Relaxed structures from a DFT study of one W atom on free-standing monolayer 1T-TiS2 with two S vacancies, one in each face and as close as they can be

They can include metastable forms and reference structures, such as a clean host or a free molecule. Learned potentials proposed many of the starting structures, and made any amorphous part.

A slab (S30Ti16W, net moment 2 μB), relaxed in r2SCAN+rVV10:
47
Lattice="13.645 0 0 -6.8225 11.8169 0 0 0 17" pbc="T T F"
S -3.814 11.429 6.615
S 4.428 2.503 7.128
S 7.607 8.144 7.078
S 5.939 5.229 7.182
S -2.529 8.301 7.186
S -0.691 11.338 7.249
S 0.625 2.292 7.336
S 9.352 5.284 7.251
S -0.904 5.371 7.273
S 2.537 5.424 7.278
S 0.896 8.389 7.335
S 7.669 2.395 7.362
S 10.98 2.412 7.422
S 2.581 11.352 7.497
S 4.395 8.605 7.618
Ti -5.233 10.196 7.916
Ti 2.628 1.417 8.193
Ti 5.996 7.039 8.474
Ti -2.493 10.341 8.523
Ti 0.84 4.471 8.626
Ti 9.355 7.287 8.567
Ti -0.861 7.392 8.638
Ti 5.913 1.439 8.734
Ti 4.21 4.276 8.72
Ti 2.59 7.348 8.725
Ti 7.671 4.3 8.759
Ti 11.007 4.529 8.753
Ti 0.711 10.314 8.8
Ti 12.524 1.692 8.87
Ti 9.203 1.527 8.968
Ti 3.951 10.475 9.037
S 6.514 11.136 9.043
S 2.47 3.238 9.925
S 4.068 0.478 10.009
S 4.315 6.334 10.046
S 7.612 6.447 10.035
S -4.225 9.256 9.993
W -4.954 11.438 9.992
S -2.57 6.431 10.095
S 0.859 6.353 10.082
S -0.927 9.304 10.125
S 5.898 3.409 10.152
S -0.862 3.493 10.203
S 7.516 0.461 10.259
S 9.327 3.546 10.255
S 2.485 9.303 10.305
S 10.97 0.608 10.385

A slab (S30Ti16W), relaxed in r2SCAN+rVV10:
47
Lattice="13.645 0 0 -6.8225 11.8169 0 0 0 17" pbc="T T F"
S 1.045 2.515 6.628
S 10.79 2.541 6.723
S 4.453 2.574 6.768
S -0.839 5.395 6.918
S 6.028 5.405 6.929
S 9.338 5.425 6.918
S 2.639 5.512 6.934
S -2.516 8.333 6.912
S -4.332 11.338 6.914
S -0.782 11.337 6.901
S 7.674 2.49 6.971
S 0.933 8.384 6.99
S 7.65 8.372 6.996
S 2.64 11.334 7.07
S 4.381 8.588 7.256
Ti -0.922 1.736 7.603
Ti 2.855 1.638 7.989
Ti 0.976 4.457 8.205
Ti 10.998 4.501 8.265
Ti 5.983 7.164 8.35
Ti -0.823 7.356 8.319
Ti -5.697 10.151 8.345
Ti -2.459 10.335 8.273
Ti 6.086 1.471 8.354
Ti 9.412 1.493 8.416
Ti 4.307 4.484 8.382
Ti -4.195 7.32 8.371
Ti 0.77 10.322 8.415
Ti 7.688 4.376 8.452
Ti 2.596 7.447 8.458
Ti 4.063 10.49 8.683
S -0.758 3.029 9.539
S 4.17 0.542 9.615
S 2.542 3.333 9.615
S 0.866 6.304 9.73
S 7.536 0.481 9.823
W 12.54 0.609 9.762
S 5.979 3.438 9.798
S 9.438 3.515 9.798
S -2.483 6.348 9.763
S 4.303 6.405 9.841
S 7.682 6.434 9.81
S -4.159 9.348 9.783
S -0.887 9.313 9.774
S 2.484 9.347 9.969
S 6.299 10.194 10.044
S 10.421 0.553 10.372

A slab (S30Ti16W, net moment 1.6 μB), relaxed in r2SCAN+rVV10:
47
Lattice="13.645 0 0 -6.8225 11.8169 0 0 0 17" pbc="T T F"
S 4.341 2.507 6.937
S 11.033 2.461 6.942
S 7.649 8.331 6.943
S 0.835 2.419 7.006
S 7.67 2.467 6.998
S -0.845 5.433 6.996
S 5.973 5.411 6.996
S 9.377 5.413 6.965
S 2.595 5.469 7.017
S -2.54 8.367 6.996
S -4.307 11.331 7.004
S -0.789 11.331 7.017
S 0.887 8.391 7.057
S 4.28 8.509 7.155
S 2.684 11.274 7.152
Ti 2.75 1.588 8.238
Ti 9.388 1.512 8.378
Ti -0.929 1.66 8.355
Ti 7.687 4.435 8.43
Ti 0.858 4.458 8.358
Ti 11.034 4.498 8.406
Ti 9.411 7.314 8.411
Ti -0.844 7.393 8.421
Ti 6.006 7.368 8.373
Ti -5.85 10.188 8.36
Ti -2.534 10.336 8.36
Ti 6.052 1.481 8.467
Ti 4.301 4.503 8.46
Ti 2.563 7.373 8.46
Ti 0.835 10.354 8.456
Ti 4.2 10.311 8.767
S 4.204 0.526 9.763
S -0.798 3.408 9.836
S 2.557 3.384 9.761
S 5.987 3.462 9.845
S 9.384 3.482 9.829
S -2.536 6.418 9.847
S 0.851 6.377 9.832
S 7.697 6.394 9.827
S -4.269 9.427 9.838
S -0.877 9.371 9.834
S 7.666 0.516 9.867
S 4.278 6.385 9.863
S 11.032 0.688 9.997
S 6.111 9.222 9.991
S 2.525 9.339 10.021
W 6.252 11.494 10.063

A slab (S30Ti16W, net moment 2 μB), relaxed in r2SCAN+rVV10:
47
Lattice="13.645 0 0 -6.8225 11.8169 0 0 0 17" pbc="T T F"
S 0.88 2.982 6.346
S 4.583 2.672 6.841
S 10.919 2.445 7.089
S -1.004 5.568 7.117
S 2.713 5.651 7.093
S 7.578 2.498 7.206
S 6.096 5.534 7.319
S 9.316 5.507 7.351
S 0.893 8.443 7.384
S -0.893 11.199 7.436
S -2.651 8.431 7.452
Ti 2.538 1.933 7.634
S 4.394 8.446 7.562
S -5.673 11.801 7.571
Ti -0.558 1.742 7.734
S 7.641 8.49 7.678
S 2.826 11.276 7.697
Ti 0.879 4.708 8.249
Ti 10.994 4.417 8.514
Ti 4.333 4.505 8.499
Ti 5.755 1.487 8.591
Ti 9.108 1.615 8.552
Ti -0.813 7.309 8.719
Ti 7.62 4.491 8.805
Ti 2.554 7.335 8.776
Ti 0.927 10.339 8.842
Ti 5.987 7.25 9.023
Ti -4.243 7.349 8.961
Ti -2.381 10.13 8.971
Ti 4.242 10.016 9.188
Ti 7.529 10.107 9.347
S 12.583 0.076 9.622
S 3.638 0.541 9.553
W 1.125 1.28 9.626
S -0.539 3.13 9.647
S 2.455 3.311 9.595
S 5.85 3.378 10.033
S 7.568 0.607 10.058
S 9.472 3.343 10.062
S -2.481 6.209 10.14
S 0.843 6.255 10.06
S 4.175 6.188 10.187
S -0.773 9.286 10.304
S 7.739 6.244 10.362
S 2.469 9.255 10.406
S -4.204 9.357 10.414
S 5.909 9.015 10.654

A slab (S30Ti16W, net moment 2 μB), relaxed in r2SCAN+rVV10:
47
Lattice="13.645 0 0 -6.8225 11.8169 0 0 0 17" pbc="T T F"
S 10.536 2.824 6.488
S 0.99 2.583 6.742
S 7.446 2.56 6.965
S -0.967 5.556 6.966
S 2.535 5.401 7.09
S 5.97 5.536 7.118
S 9.161 5.643 7.109
S 0.819 8.371 7.147
S 4.316 2.444 7.218
S 4.265 8.321 7.23
S 2.701 11.262 7.226
Ti -1.147 2.049 7.286
S -2.674 8.528 7.349
S -0.946 11.248 7.326
S 7.62 8.505 7.371
Ti 9.123 1.635 8.129
S -4.475 11.745 8.133
Ti 0.693 4.502 8.322
Ti 10.897 4.529 8.296
S 5.871 11.769 8.282
Ti 4.36 4.587 8.394
Ti -0.93 7.373 8.538
Ti 6.208 1.42 8.634
Ti 7.618 4.556 8.594
Ti 2.416 7.263 8.585
Ti 0.857 10.278 8.587
Ti -4.237 7.387 8.74
Ti 4.136 10.029 8.673
Ti 5.923 7.354 8.785
W 0.816 1.628 8.912
Ti 7.655 10.058 8.976
Ti -2.456 10.371 8.981
Ti 3.508 1.712 9.197
S -1.076 3.096 9.416
S 9.356 3.369 9.746
S 7.975 0.524 9.905
S 0.731 6.282 9.93
S 5.774 3.417 9.957
S -2.558 6.275 9.966
S 4.134 6.277 10.021
S 2.077 3.263 10.092
S 7.644 6.305 10.13
S -0.736 9.251 10.11
S 2.514 9.254 10.073
S -4.287 9.259 10.323
S 5.847 9.309 10.255
S 4.766 0.321 10.512

A slab (S30Ti16W, net moment 2 μB), relaxed in r2SCAN+rVV10:
47
Lattice="13.645 0 0 -6.8225 11.8169 0 0 0 17" pbc="T T F"
S 12.354 0.19 6.518
S 10.369 2.788 6.579
S 1.247 2.383 6.902
Ti -1.048 2.822 6.922
S 2.451 11.391 6.987
S 7.298 2.531 7.095
S -0.875 5.225 7.068
S 4.39 8.34 7.137
S 4.366 2.492 7.225
S 5.927 5.322 7.181
S 2.606 5.403 7.173
S 9.188 5.559 7.222
S 0.856 8.308 7.171
S -2.629 8.376 7.437
S -1.001 11.221 7.371
S 7.635 8.409 7.541
S -4.773 11.36 7.787
Ti 4.281 10.401 8.115
Ti 8.987 1.647 8.204
W 0.023 0.613 8.258
Ti 10.804 4.423 8.439
Ti 0.97 4.384 8.533
Ti -0.823 7.173 8.548
Ti 0.97 10.333 8.55
Ti 5.936 7.058 8.604
Ti 2.543 7.387 8.567
Ti 2.825 1.704 8.657
Ti 4.264 4.428 8.737
Ti 7.532 4.407 8.729
Ti 5.894 1.405 8.773
Ti 9.404 7.196 8.919
Ti -2.329 10.112 8.992
Ti 7.825 9.916 9.197
S -0.864 2.685 9.268
S 2.799 9.479 9.809
S 7.806 0.485 9.932
S 9.397 3.254 9.884
S 5.859 10.988 9.925
S -2.44 6.172 10.036
S 0.903 6.321 9.957
S 4.194 0.448 10.145
S 2.482 3.439 10.122
S 4.236 6.469 10.082
S -0.639 9.179 10.126
S 5.94 3.404 10.17
S 7.579 6.343 10.202
S -4.1 9.172 10.482

A slab (S30Ti16W, net moment 2 μB), relaxed in r2SCAN+rVV10:
47
Lattice="13.645 0 0 -6.8225 11.8169 0 0 0 17" pbc="T T F"
S 0.838 1.946 6.564
S -3.765 11.282 6.559
S 10.874 2.593 6.83
S 4.331 2.518 6.865
S 7.535 2.591 6.924
S 2.491 5.44 7.03
S -0.853 5.46 7.019
S 9.239 5.584 7.049
S -0.738 11.325 7.048
S 5.875 5.53 7.097
S -2.616 8.352 7.069
S 0.863 8.423 7.093
S 4.269 8.361 7.245
W -5.918 11.446 7.277
S 7.577 8.874 7.439
S 2.812 11.345 7.418
Ti -0.934 1.995 7.972
Ti 2.724 1.331 8.142
Ti 9.08 1.723 8.273
Ti 5.913 1.509 8.424
Ti 4.164 4.342 8.426
Ti 10.965 4.617 8.371
Ti -0.89 7.52 8.425
Ti -2.552 10.395 8.43
Ti 7.552 4.592 8.485
Ti 0.83 4.695 8.511
Ti 2.471 7.329 8.543
Ti 0.843 10.412 8.522
Ti -4.206 7.406 8.596
Ti 5.827 7.235 8.749
Ti 4.123 9.944 8.844
S 5.847 11.707 8.804
Ti 7.579 10.013 9.417
S 2.401 3.241 9.622
S -0.899 3.413 9.716
S 4.204 0.508 9.808
S 7.676 0.615 9.842
S 5.869 3.443 9.849
S 9.352 3.451 9.796
S -2.535 6.417 9.914
S -0.837 9.4 9.877
S 4.125 6.24 9.984
S 0.74 6.425 9.964
S 7.692 6.409 9.988
S 2.388 9.263 10.115
S -4.017 9.373 10.16
S 5.7 9.069 10.441

A slab (S30Ti16W), relaxed in r2SCAN+rVV10:
47
Lattice="13.645 0 0 -6.8225 11.8169 0 0 0 17" pbc="T T F"
S 5.244 10.888 6.399
S 10.68 2.832 7.151
S 0.828 2.235 7.379
S 4.32 2.482 7.436
S 4.268 8.07 7.36
S 7.581 2.532 7.46
S 5.876 5.321 7.514
S 2.454 5.363 7.538
S 9.192 5.546 7.545
S 0.732 8.384 7.484
S -0.877 5.373 7.577
S 7.598 8.248 7.628
S -2.707 8.386 7.604
S -0.964 11.258 7.559
W 13.48 0.033 7.762
S -4.634 11.269 7.76
Ti -1.194 2.421 8.458
Ti 4.566 9.985 8.645
Ti 2.795 1.609 8.793
Ti 9.302 1.863 8.825
Ti 2.526 7.444 8.816
Ti 6.032 1.45 8.946
Ti -1.003 7.383 8.928
Ti 4.219 4.442 9.007
Ti 7.527 4.491 8.993
Ti 10.893 4.763 8.955
Ti 5.884 7.146 9.03
Ti 0.528 10.185 8.988
Ti -2.746 10.286 9.039
Ti 0.862 4.68 9.118
Ti 9.306 7.29 9.131
Ti 7.639 9.842 9.214
S 11.751 0.457 9.416
S 2.654 9.551 9.961
S 7.911 0.427 10.08
S 4.171 0.522 10.329
S 2.427 3.328 10.32
S 5.89 3.393 10.395
S 9.334 3.486 10.373
S -0.954 3.607 10.361
S 4.092 6.385 10.39
S 0.832 6.533 10.403
S -0.968 9.357 10.445
S 7.587 6.325 10.514
S -2.595 6.489 10.522
S 5.825 9.216 10.458
S -4.233 9.31 10.601

A slab (S30Ti16W, net moment 4 μB), relaxed in r2SCAN+rVV10:
47
Lattice="13.645 0 0 -6.8225 11.8169 0 0 0 17" pbc="T T F"
S 4.269 2.512 6.808
S 7.631 2.462 6.819
S 11.162 2.559 6.956
S 5.894 5.322 7.041
S 9.309 5.39 6.968
S -0.888 5.503 7.031
S 7.531 8.18 7.002
S -2.6 8.363 6.962
S -0.813 11.22 6.955
S -5.735 11.642 7.014
S 2.525 5.464 7.142
S 0.917 8.421 7.113
S 4.284 8.349 7.248
S 3.666 11.543 7.207
S 0.572 2.609 7.343
W 12.652 0.804 7.749
Ti 2.652 1.589 8.039
Ti 9.264 1.658 8.135
Ti 5.95 1.39 8.295
Ti 7.601 4.423 8.436
Ti 11 4.55 8.412
Ti 9.394 7.314 8.368
Ti -2.353 10.166 8.444
Ti 4.226 4.412 8.484
Ti 0.747 4.791 8.544
Ti -0.89 7.4 8.461
Ti 7.496 9.848 8.468
Ti 5.868 7.116 8.607
Ti 2.49 7.386 8.607
Ti 0.69 10.251 8.583
Ti 4.32 10.014 8.84
S 4.013 0.429 9.524
S 7.818 0.524 9.648
Ti 0.182 2.158 9.664
S 9.402 3.338 9.745
S -4.324 9.399 9.722
S 2.399 3.191 9.832
S 5.937 3.3 9.785
S 7.714 6.242 9.887
S -2.643 6.505 9.862
S 12.323 0.377 9.954
S 4.188 6.236 10.016
S 0.788 6.568 10.048
S -0.891 9.364 10.003
S 2.5 9.409 10.049
S 6.04 9.063 10.102
S -0.984 3.943 10.192

A slab (S30Ti16W, net moment 2 μB), relaxed in r2SCAN+rVV10:
47
Lattice="13.645 0 0 -6.8225 11.8169 0 0 0 17" pbc="T T F"
S -3.973 11.092 6.622
S 4.306 2.568 6.838
S 7.733 8.247 6.794
S 6.069 5.501 6.908
S 7.785 2.538 6.997
S -2.444 8.271 6.989
S -0.676 11.358 6.95
S 0.257 0.487 7.142
S 9.419 5.429 7.08
S 4.205 8.42 7.099
S 2.633 11.308 7.114
S 11.238 2.693 7.208
S 0.874 8.382 7.165
W 11.606 0.427 7.348
S 2.417 5.311 7.329
S -0.829 5.444 7.299
Ti 2.841 1.227 7.899
Ti -5.758 10.096 8.026
Ti 6.063 1.535 8.326
Ti 4.501 4.655 8.263
Ti -2.399 10.304 8.254
Ti -4.19 7.338 8.43
Ti 6.014 7.448 8.404
Ti 9.333 1.58 8.539
Ti 7.749 4.484 8.499
Ti 0.875 10.404 8.518
Ti 2.518 7.367 8.605
Ti -0.868 7.578 8.595
Ti -2.609 4.598 8.737
Ti 4.078 10.058 8.741
Ti -0.775 2.082 8.928
Ti 0.697 4.829 8.878
S 1.536 2.604 9.325
S 4.178 0.555 9.594
S -4.27 9.5 9.642
S 6.184 9.571 9.619
S 11.274 0.532 9.718
S 5.885 3.493 9.758
S 7.694 6.492 9.839
S 7.618 0.571 9.879
S 4.358 6.397 9.859
S -0.875 9.519 9.932
S 9.266 3.514 10.002
S -2.634 6.631 10.027
S 2.426 9.345 10.106
S 0.832 6.639 10.201
S -1.055 3.861 10.378

A slab (S30Ti16W, net moment 3 μB), relaxed in r2SCAN+rVV10:
47
Lattice="13.645 0 0 -6.8225 11.8169 0 0 0 17" pbc="T T F"
S -4.238 11.279 6.185
S 4.321 2.589 6.405
S 4.079 8.207 6.363
S -0.875 11.377 6.438
S 6.082 5.517 6.479
S 7.79 8.306 6.493
S 2.465 11.43 6.537
S 7.658 2.595 6.569
S 0.716 8.243 6.61
S -2.563 8.264 6.626
S 0.65 2.431 6.72
S 2.42 5.255 6.686
S 9.431 5.401 6.794
S -0.995 5.24 6.855
Ti 2.564 1.401 7.538
S 11.337 1.973 7.587
Ti 3.82 9.991 7.681
Ti -5.705 10.351 7.728
Ti 4.472 4.611 7.752
Ti -2.482 10.348 7.808
Ti 5.827 1.578 7.916
Ti 5.945 7.573 7.853
Ti 0.675 10.316 7.885
Ti 9.044 1.577 8.001
Ti 2.37 7.172 8.023
Ti 7.712 4.584 8.14
Ti -0.956 7.388 8.122
Ti 9.323 7.45 8.102
Ti 0.77 4.38 8.233
Ti 11.076 4.392 8.396
S 5.838 9.925 8.741
Ti -0.3 1.792 8.878
S 4.243 0.502 9.255
S 4.281 6.43 9.286
S 2.466 9.328 9.323
S 7.578 0.494 9.373
S 5.781 3.516 9.35
S 7.544 6.571 9.449
S -0.953 9.408 9.405
S -4.36 9.594 9.479
S 2.056 2.668 9.561
S 9.16 3.415 9.58
S 0.828 6.43 9.568
S -2.644 6.48 9.605
W 1.918 0.113 9.734
S -0.918 3.761 9.983
S -0.028 0.444 10.815

A slab (S30Ti16W, net moment 2 μB), relaxed in r2SCAN+rVV10:
47
Lattice="13.645 0 0 -6.8225 11.8169 0 0 0 17" pbc="T T F"
S -4.147 11.469 6.633
S 7.561 8.088 6.738
S 4.428 2.575 6.779
S 0.8 2.397 6.924
S 7.67 2.521 6.946
S 9.334 5.379 6.93
S -0.898 5.474 6.925
S 2.571 5.471 6.909
S -2.606 8.398 6.933
S -0.761 11.349 6.947
S 11.042 2.446 7.004
S 5.962 5.402 6.985
S 0.867 8.433 7.003
S 4.274 8.428 7.082
S 2.767 11.319 7.26
Ti -5.815 10.171 7.612
Ti 2.818 1.655 7.996
Ti -2.51 10.438 8.222
Ti -0.915 1.801 8.346
Ti 0.863 4.516 8.283
Ti 9.359 7.279 8.279
Ti -0.902 7.428 8.335
Ti 6.01 1.492 8.393
Ti 9.171 1.596 8.368
Ti -2.614 4.529 8.382
Ti 4.284 4.537 8.371
Ti 2.459 7.322 8.422
Ti 5.965 7.411 8.424
Ti 7.606 4.474 8.467
Ti 0.89 10.346 8.471
Ti 4.261 10.095 8.685
S 4.126 0.541 9.628
S 2.524 3.343 9.625
S -4.623 9.667 9.55
S -0.964 9.419 9.744
S 9.382 3.441 9.825
S -0.838 3.531 9.791
S 5.936 3.462 9.811
S 4.15 6.292 9.833
S 0.763 6.394 9.784
S 7.727 6.425 9.809
S -2.601 6.494 9.775
W 6.748 10.588 9.764
S 7.666 0.523 9.855
S 11.903 0.37 10.045
S 2.484 9.295 9.977
S 5.647 8.77 10.367

A slab (S30Ti16W, net moment 2 μB), relaxed in r2SCAN+rVV10:
47
Lattice="13.645 0 0 -6.8225 11.8169 0 0 0 17" pbc="T T F"
S 1.031 2.485 6.629
S 10.776 2.51 6.725
S 4.439 2.545 6.769
S -0.853 5.364 6.92
S 6.014 5.376 6.932
S 9.322 5.396 6.919
S 2.625 5.482 6.936
S -2.53 8.303 6.914
S -4.346 11.308 6.914
S -0.797 11.307 6.902
S 7.659 2.46 6.972
S 7.637 8.34 6.997
S 0.919 8.353 6.99
S 2.625 11.303 7.069
S 4.366 8.558 7.257
Ti -0.935 1.707 7.605
Ti 2.841 1.608 7.99
Ti 0.962 4.427 8.207
Ti 10.982 4.473 8.265
Ti -0.838 7.327 8.321
Ti -5.71 10.12 8.345
Ti -2.473 10.304 8.274
Ti 6.071 1.44 8.354
Ti 9.397 1.463 8.416
Ti 4.294 4.454 8.385
Ti 5.969 7.136 8.353
Ti -4.208 7.29 8.373
Ti 0.756 10.292 8.415
Ti 7.674 4.346 8.454
Ti 2.581 7.417 8.459
Ti 4.046 10.461 8.683
S -0.77 2.997 9.542
S 4.155 0.512 9.616
S 2.528 3.303 9.616
S 0.852 6.273 9.732
S 7.522 0.451 9.824
W 12.527 0.575 9.762
S 5.965 3.409 9.799
S 9.424 3.485 9.798
S -2.497 6.318 9.765
S 4.288 6.375 9.843
S 7.668 6.404 9.812
S -4.173 9.318 9.784
S -0.902 9.283 9.775
S 2.469 9.317 9.97
S 6.284 10.16 10.043
S 10.407 0.521 10.371

A slab (S30Ti16W, net moment 2 μB), relaxed in r2SCAN+rVV10:
47
Lattice="13.645 0 0 -6.8225 11.8169 0 0 0 17" pbc="T T F"
S 7.654 2.444 6.767
S 4.234 2.455 6.786
S -0.857 5.386 6.773
S 9.392 5.43 6.793
S 2.596 5.463 6.794
S 6.018 5.464 6.764
S 0.826 2.365 6.917
S 11.159 2.351 6.895
S -2.515 8.422 6.924
S 0.924 8.381 6.861
S -0.85 11.234 6.898
S 4.367 8.505 7.027
S 7.719 8.569 7.029
S 2.73 11.305 6.993
Ti 5.958 1.431 8.207
Ti 9.281 1.548 8.179
Ti 7.696 4.422 8.206
Ti 11.059 4.432 8.203
Ti 0.85 4.504 8.168
Ti 4.345 4.492 8.203
Ti -0.739 7.274 8.223
Ti 2.583 7.352 8.227
Ti 2.633 1.823 8.323
Ti 5.975 7.238 8.286
Ti -4.14 7.278 8.289
Ti 0.935 10.36 8.31
Ti -0.894 1.622 8.466
Ti -2.22 10.132 8.506
Ti 4.135 10.274 8.6
Ti 7.73 9.864 8.887
S 1.047 0.318 9.506
S 4.19 0.451 9.534
S 5.986 3.431 9.595
S 9.349 3.489 9.636
S 7.619 0.538 9.668
S -0.816 3.508 9.736
S 2.595 3.566 9.705
S -2.476 6.327 9.674
S 4.278 6.348 9.689
S 7.723 6.319 9.666
S 0.924 6.373 9.673
S -0.663 9.234 9.814
S -4.029 9.188 9.916
S 2.523 9.285 9.86
S 10.802 0.772 10.008
S 5.968 9.088 10.175
W 5.823 11.384 10.236

A slab (S30Ti16W), relaxed in r2SCAN+rVV10:
47
Lattice="13.645 0 0 -6.8225 11.8169 0 0 0 17" pbc="T T F"
S 10.943 2.647 6.845
S 0.864 8.396 6.849
S 4.328 8.365 6.804
S 2.544 11.417 6.797
S 7.567 2.512 6.94
S 5.941 5.334 6.929
S 9.301 5.397 6.865
S 4.208 2.422 7.02
S 2.508 5.346 6.996
S -0.783 5.419 6.964
S 7.762 8.255 6.973
S -2.533 8.444 6.992
S -0.96 11.326 7.028
S 0.579 1.936 7.461
S -4.759 11.177 7.655
Ti 4.184 10.343 8.079
Ti 9.236 1.546 8.249
Ti 5.931 7.238 8.239
Ti 2.576 7.434 8.228
Ti 0.85 10.364 8.25
Ti -2.644 4.676 8.305
Ti -4.076 7.195 8.33
Ti -0.813 7.428 8.318
Ti 7.654 4.435 8.422
Ti 6.021 1.459 8.471
Ti 2.792 1.572 8.533
Ti 4.255 4.478 8.456
Ti 0.821 4.609 8.534
W 6.584 11.607 8.541
Ti 12.265 2.163 8.593
Ti -2.491 10.237 8.593
Ti 8.016 9.421 8.916
S 2.621 9.405 9.628
S 11.255 0.433 9.673
S 9.381 3.462 9.738
S 5.909 9.536 9.73
S 7.759 0.467 9.771
S 5.982 3.484 9.842
S -2.434 6.442 9.835
S 0.944 6.53 9.794
S 4.261 6.492 9.753
S 7.668 6.488 9.756
S -0.675 9.362 9.808
S 4.288 0.493 9.934
S 2.525 3.444 9.875
S -0.911 3.82 10.027
S -3.827 9.057 10.203

A slab (S30Ti16W), relaxed in r2SCAN+rVV10:
47
Lattice="13.645 0 0 -6.8225 11.8169 0 0 0 17" pbc="T T F"
S 6.691 11.156 6.234
W 11.693 0.116 7.218
S 7.697 8.258 7.34
S 11.246 2.406 7.607
S 7.785 2.494 7.608
S 6.02 5.379 7.567
S 9.524 5.407 7.556
S 0.946 8.391 7.611
S -2.399 8.455 7.575
S 4.269 8.456 7.59
S 2.617 11.32 7.57
S -0.647 5.364 7.735
S -0.838 11.38 7.655
S 4.252 2.483 7.792
S 2.563 5.399 7.803
Ti 7.304 10.292 8.45
Ti -4.238 7.404 8.873
Ti -0.801 7.422 8.933
Ti 6.012 7.389 8.883
S 1.126 0.767 9.014
Ti 7.784 4.461 8.998
Ti 2.699 7.531 9.039
Ti 1.014 10.375 8.997
Ti 6.182 1.535 9.103
Ti 9.38 1.475 9.088
Ti -2.462 4.441 9.088
Ti 4.44 4.625 9.138
Ti -2.24 10.286 9.151
Ti 4.223 10.422 9.221
Ti 12.504 1.352 9.323
Ti 0.944 4.751 9.408
Ti 3.066 1.808 9.562
S -4.399 9.675 9.836
S 6.1 9.447 10.248
S 7.786 6.521 10.335
S 9.437 3.504 10.444
S -2.548 6.464 10.359
S 7.734 0.496 10.52
S -0.75 3.448 10.481
S 6.136 3.544 10.485
S 4.387 6.557 10.479
S -0.747 9.311 10.495
S 4.471 0.43 10.632
S 0.88 6.606 10.603
S 2.503 9.372 10.553
S 10.97 0.469 10.766
S 2.681 3.669 10.755

A slab (S30Ti16W, net moment 2 μB), relaxed in r2SCAN+rVV10:
47
Lattice="13.645 0 0 -6.8225 11.8169 0 0 0 17" pbc="T T F"
S 1.121 2.888 6.462
S 4.46 2.554 6.719
S 7.86 8.149 6.782
S -0.928 5.429 6.875
S 6.091 5.441 6.897
S 2.671 5.698 6.929
S 7.809 2.347 7.028
S 9.465 5.278 6.968
S -2.475 8.394 6.954
S -0.778 11.223 7.029
S 11.284 2.161 7.122
S 0.958 8.362 7.101
S 5.042 9.168 7.121
S 2.699 11.246 7.23
W 5.096 11.593 7.155
S 0.645 0.258 7.829
Ti 2.667 1.857 7.901
Ti 0.901 4.438 8.06
Ti 4.413 4.589 8.242
Ti -0.916 7.263 8.337
Ti 7.175 9.835 8.289
Ti 6.047 1.441 8.362
Ti 7.783 4.324 8.356
Ti 11.144 4.313 8.411
Ti 9.364 7.368 8.354
Ti 6.062 7.276 8.46
Ti -2.324 10.178 8.489
Ti 0.971 10.307 8.515
Ti 2.368 7.29 8.649
Ti 9.421 1.407 8.658
Ti 12.461 1.326 9.041
Ti 4.201 10.385 9.142
S 3.951 0.499 9.371
S 2.564 3.433 9.511
S -4.392 9.457 9.515
S 5.95 3.429 9.712
S -0.682 3.51 9.767
S -2.509 6.323 9.775
S 0.778 6.274 9.827
S 7.767 6.345 9.798
S 4.286 6.371 9.791
S 7.551 0.473 9.921
S 9.4 3.487 9.877
S -0.872 9.27 9.902
S 2.366 9.215 10.107
S 5.995 9.162 10.172
S 10.921 0.483 10.538

A slab (S30Ti16W, net moment 2 μB), relaxed in r2SCAN+rVV10:
47
Lattice="13.645 0 0 -6.8225 11.8169 0 0 0 17" pbc="T T F"
S 10.72 2.964 6.513
S 0.639 2.388 6.807
S 7.494 2.584 6.818
S -0.978 5.619 6.925
S 2.451 5.415 6.999
S 5.913 5.575 7.006
S 4.27 2.386 7.121
S 9.172 5.716 7.079
S 0.789 8.442 7.213
S 4.237 8.448 7.345
S -2.743 8.548 7.404
S -0.998 11.161 7.359
S 3.811 11.741 7.355
S 7.565 8.705 7.511
Ti 12.25 1.671 7.637
Ti 9.2 1.8 8.049
Ti 0.657 4.437 8.235
Ti 4.286 4.562 8.225
S -4.49 11.789 8.236
Ti 10.975 4.528 8.285
Ti 7.574 4.589 8.442
Ti 6.259 1.377 8.468
Ti -1.004 7.308 8.553
Ti 2.404 7.285 8.595
Ti 5.927 7.331 8.747
Ti 9.368 7.392 8.752
Ti 0.566 10.101 8.814
Ti 4.306 10.012 8.986
Ti -2.668 10.435 9.045
W 0.782 1.646 9.058
Ti 3.609 1.746 9.2
Ti 7.671 10.182 9.243
S -1.071 3.176 9.51
S 8.11 0.448 9.635
S 9.298 3.425 9.687
S 12.864 0.05 9.795
S 5.73 3.366 9.793
S 0.697 6.207 9.881
S 4.107 6.175 9.929
S 2.151 3.316 10.019
S -2.623 6.292 9.989
S 7.617 6.238 10.08
S 2.473 9.26 10.114
S -0.901 9.161 10.23
S 5.879 8.993 10.434
S 4.888 0.349 10.487
S -4.279 9.225 10.474

A slab (S30Ti16W, net moment 2 μB), relaxed in r2SCAN+rVV10:
47
Lattice="13.645 0 0 -6.8225 11.8169 0 0 0 17" pbc="T T F"
S 1.163 2.861 6.684
S 12.125 0.061 6.93
W 0.652 0.705 6.921
S -4.215 11.297 6.899
S 4.373 2.602 7.125
S 6.006 5.4 7.213
S -0.935 5.469 7.224
S 2.59 5.588 7.225
S 7.636 8.34 7.181
S -2.553 8.378 7.198
S 9.423 5.334 7.309
S 0.871 8.441 7.266
S -0.876 11.397 7.258
S 7.658 2.469 7.39
S 4.302 8.578 7.42
S 2.353 11.494 7.405
Ti 2.643 1.748 8.399
Ti -5.652 10.18 8.479
Ti 0.848 4.599 8.562
Ti 5.957 7.204 8.556
Ti -4.261 7.387 8.627
Ti -0.837 7.482 8.629
Ti -2.481 10.312 8.612
Ti 5.811 1.546 8.718
Ti 4.251 4.534 8.677
Ti 2.573 7.476 8.7
Ti 0.66 10.305 8.735
Ti 7.72 4.395 8.774
Ti -2.521 4.698 8.819
Ti 3.918 10.497 8.793
Ti 12.971 0.767 9.017
Ti 8.972 1.372 9.06
S -0.868 3.152 9.587
S 4.014 0.544 9.925
S 6.201 10.361 9.931
S 2.423 3.448 9.958
S 5.887 3.505 10.12
S 9.408 3.498 10.125
S 0.845 6.408 10.05
S 4.289 6.493 10.095
S 7.62 6.481 10.068
S -4.236 9.378 10.052
S 10.809 0.595 10.224
S -2.55 6.495 10.163
S -0.978 9.347 10.162
S 2.461 9.388 10.2
S 7.358 0.474 10.316
